Relaxed structures from a DFT study of NH3 adsorbed on bare diamond(100), with symmetric dimers (2×1)

They can include metastable forms and reference structures, such as a clean host or a free molecule. Learned potentials proposed many of the starting structures, and made any amorphous part.

A slab (C128H19N), relaxed in r2SCAN+rVV10 with the first 64 atoms held:
148
Lattice="10.0616 0 0 0 10.0616 0 0 0 24" pbc="T T F"
H 0.001 0.067 5
H 2.516 0.067 5
H 5.032 0.066 5
H 7.547 0.067 5
H 0.001 2.549 5.038
H 2.516 2.549 5.038
H 5.032 2.549 5.038
H 7.547 2.549 5.038
H 0 5.096 5.001
H 2.516 5.096 5.001
H 5.031 5.096 5.001
H 7.546 5.096 5.001
H 0 7.579 5.038
H 2.516 7.579 5.038
H 5.031 7.579 5.038
H 7.546 7.579 5.038
C 0.001 0.481 6.013
C 2.516 0.481 6.013
C 5.032 0.481 6.013
C 7.547 0.481 6.013
C 0.001 2.103 6.038
C 2.516 2.103 6.038
C 5.032 2.103 6.038
C 7.547 2.103 6.038
C 0.001 5.511 6.014
C 2.516 5.511 6.014
C 5.031 5.511 6.014
C 7.547 5.511 6.014
C 0 7.133 6.038
C 2.516 7.133 6.038
C 5.031 7.133 6.038
C 7.547 7.133 6.038
C 1.258 0.115 6.818
C 3.774 0.115 6.818
C 6.289 0.115 6.818
C 8.805 0.115 6.818
C 1.258 5.146 6.818
C 3.774 5.146 6.818
C 6.289 5.146 6.818
C 8.804 5.146 6.818
C 1.258 2.451 6.853
C 3.774 2.451 6.853
C 6.289 2.451 6.853
C 8.805 2.451 6.853
C 1.258 7.481 6.852
C 3.774 7.481 6.853
C 6.289 7.481 6.853
C 8.804 7.481 6.853
C 1.258 3.819 7.641
C 3.774 3.819 7.641
C 6.289 3.819 7.641
C 8.804 3.819 7.641
C 1.258 8.85 7.641
C 3.774 8.85 7.641
C 6.289 8.85 7.641
C 8.804 8.85 7.641
C 1.258 1.255 7.83
C 3.774 1.255 7.829
C 6.289 1.255 7.83
C 8.805 1.255 7.829
C 1.258 6.286 7.829
C 3.774 6.286 7.83
C 6.289 6.286 7.83
C 8.804 6.286 7.83
C 0 3.82 8.564
C 2.516 3.821 8.565
C 5.031 3.82 8.564
C 7.547 3.822 8.562
C 5.034 8.849 8.57
C 10.059 8.849 8.57
C 2.516 8.851 8.565
C 7.547 8.852 8.566
C 0 1.256 8.681
C 2.516 1.257 8.68
C 5.032 1.256 8.681
C 7.547 1.258 8.68
C -0.001 6.289 8.682
C 2.516 6.288 8.68
C 5.033 6.289 8.682
C 7.547 6.292 8.682
C -0.001 2.563 9.438
C 2.516 2.564 9.437
C 5.032 2.563 9.438
C 7.547 2.567 9.436
C 2.516 7.595 9.437
C 5.039 7.591 9.448
C 7.547 7.601 9.443
C 10.054 7.591 9.448
C 2.516 0.015 9.599
C 5.034 0.014 9.601
C 7.547 0.017 9.599
C 10.059 0.014 9.601
C 0.001 5.044 9.596
C 2.516 5.045 9.599
C 5.031 5.044 9.596
C 7.547 5.045 9.593
C 1.258 2.567 10.273
C 3.774 2.567 10.273
C 6.292 2.573 10.273
C 8.802 2.573 10.273
C 1.256 7.59 10.273
C 3.776 7.59 10.273
C 6.307 7.599 10.297
C 8.786 7.599 10.297
C 1.257 0.013 10.54
C 3.774 0.013 10.54
C 6.292 0.013 10.542
C 8.801 0.013 10.543
C 1.257 5.045 10.54
C 3.774 5.045 10.54
C 6.289 5.048 10.532
C 8.804 5.048 10.532
C 1.257 1.377 11.328
C 3.775 1.377 11.328
C 6.293 1.376 11.33
C 8.8 1.376 11.33
C 1.259 3.71 11.35
C 3.773 3.71 11.35
C 6.29 3.711 11.346
C 8.804 3.711 11.346
C 1.252 6.407 11.325
C 3.779 6.407 11.325
C 6.297 6.418 11.309
C 8.796 6.418 11.31
C 1.258 8.739 11.347
C 3.774 8.739 11.347
C 6.318 8.747 11.367
C 8.776 8.747 11.367
C 2.516 1.851 12.01
C 5.034 1.855 12.005
C 7.547 1.862 11.993
C 10.059 1.855 12.005
C 0.001 3.231 12.024
C 2.516 3.226 12.023
C 5.031 3.231 12.024
C 2.516 6.874 12.004
C 5.038 6.867 12.032
C 10.055 6.867 12.032
C 2.516 8.251 12.024
C 5.039 8.255 11.986
C 10.054 8.255 11.986
C 7.547 3.253 12.061
C 7.546 6.814 12.101
C 7.547 8.385 12.183
H 7.545 5.141 13.417
N 7.545 6.176 13.471
H 6.709 6.509 13.96
H 8.381 6.508 13.961
